Relaxed structures from a DFT study of a free-standing (0001) film of 4 cation layers cut from wurtzite (P63mc) ZnO; 2×2 cell, with 1 × (O²⁻ added on the positive face and O²⁻ taken off on the negative face) per 36 Å² cell

They can include metastable forms, forms that only their symmetry keeps from distorting, and reference structures, such as a clean host or a free molecule. Many lattices were held, and may come from another functional. Learned potentials proposed many of the starting structures, and made any amorphous part.

A film (16 O and 16 Zn atoms), relaxed in r2SCAN+rVV10:
32
Lattice="6.4613 0 0 3.2307 5.5957 0 0 0 23.6" pbc="T T F"
O 3.231 1.818 6.988
O 4.887 4.684 6.987
O 6.513 1.833 7.083
Zn 1.652 0.91 7.545
Zn 3.503 3.572 7.539
Zn 4.857 1.18 7.627
Zn 6.251 3.594 7.627
O 3.237 3.725 9.476
O 1.661 0.905 9.598
O 4.853 0.894 9.563
O 6.497 3.741 9.563
Zn 6.507 1.837 10.143
Zn 3.236 1.88 10.204
Zn 4.834 4.649 10.204
Zn 8.13 4.63 10.218
O 6.476 1.855 12.104
O 3.253 1.931 12.172
O 4.799 4.608 12.172
O 8.159 4.614 12.179
Zn 1.659 0.906 12.684
Zn 4.841 0.909 12.697
Zn 6.478 3.744 12.697
Zn 3.251 3.717 13.09
O 1.623 0.927 14.636
O 4.886 0.93 14.647
O 6.483 3.695 14.647
Zn 6.487 1.849 14.895
O 3.251 3.718 15.152
Zn 3.251 1.667 15.562
Zn 5.028 4.743 15.562
Zn 7.935 4.743 15.565
O 6.479 5.584 16.613

A film (16 O and 16 Zn atoms), relaxed in r2SCAN+rVV10:
32
Lattice="6.4613 0 0 3.2307 5.5957 0 0 0 23.6" pbc="T T F"
O 3.21 1.859 6.997
O 6.488 1.853 6.998
O 4.853 4.694 6.997
Zn 1.62 0.937 7.487
Zn 4.848 1.217 7.602
Zn 3.479 3.597 7.602
Zn 6.224 3.592 7.601
O 1.621 0.937 9.527
O 4.85 0.94 9.544
O 3.239 3.734 9.544
O 6.464 3.732 9.543
Zn 8.081 4.667 10.144
Zn 3.19 1.844 10.195
Zn 6.511 1.843 10.195
Zn 4.852 4.72 10.195
O 8.081 4.667 12.097
O 3.178 1.836 12.165
O 6.523 1.836 12.165
O 4.851 4.733 12.165
Zn 4.85 0.963 12.692
Zn 3.258 3.722 12.692
Zn 6.443 3.721 12.692
Zn 1.62 0.937 13.065
O 4.85 0.913 14.641
O 3.215 3.745 14.64
O 6.484 3.744 14.641
Zn 8.08 4.666 14.902
O 1.619 0.936 15.134
Zn 3.394 1.96 15.555
Zn 6.305 1.96 15.555
Zn 4.849 4.482 15.555
O 4.849 2.801 16.603

A film (16 O and 16 Zn atoms), relaxed in r2SCAN+rVV10:
32
Lattice="6.4613 0 0 3.2307 5.5957 0 0 0 23.6" pbc="T T F"
O 0.03 0.01 6.993
O 3.217 0.007 6.994
O 1.625 2.769 6.994
Zn 1.624 0.928 7.48
Zn 4.854 0.654 7.599
Zn 3.002 3.865 7.6
Zn 6.708 3.862 7.599
O 1.624 0.928 9.526
O 4.854 0.962 9.542
O 3.267 3.71 9.543
O 6.44 3.709 9.542
Zn 3.196 1.837 10.189
Zn 6.513 1.836 10.189
Zn 4.854 4.708 10.189
Zn 8.083 4.66 10.169
O 8.083 4.659 12.101
O 3.178 1.827 12.166
O 6.529 1.826 12.166
O 4.853 4.728 12.166
Zn 4.853 0.964 12.693
Zn 3.268 3.709 12.692
Zn 6.438 3.709 12.693
Zn 1.623 0.929 13.069
O 4.853 0.908 14.641
O 3.219 3.737 14.641
O 6.487 3.737 14.641
Zn 8.083 4.659 14.896
O 1.622 0.929 15.14
Zn 3.397 1.954 15.557
Zn 6.309 1.953 15.558
Zn 4.853 4.475 15.557
O 4.853 2.794 16.607
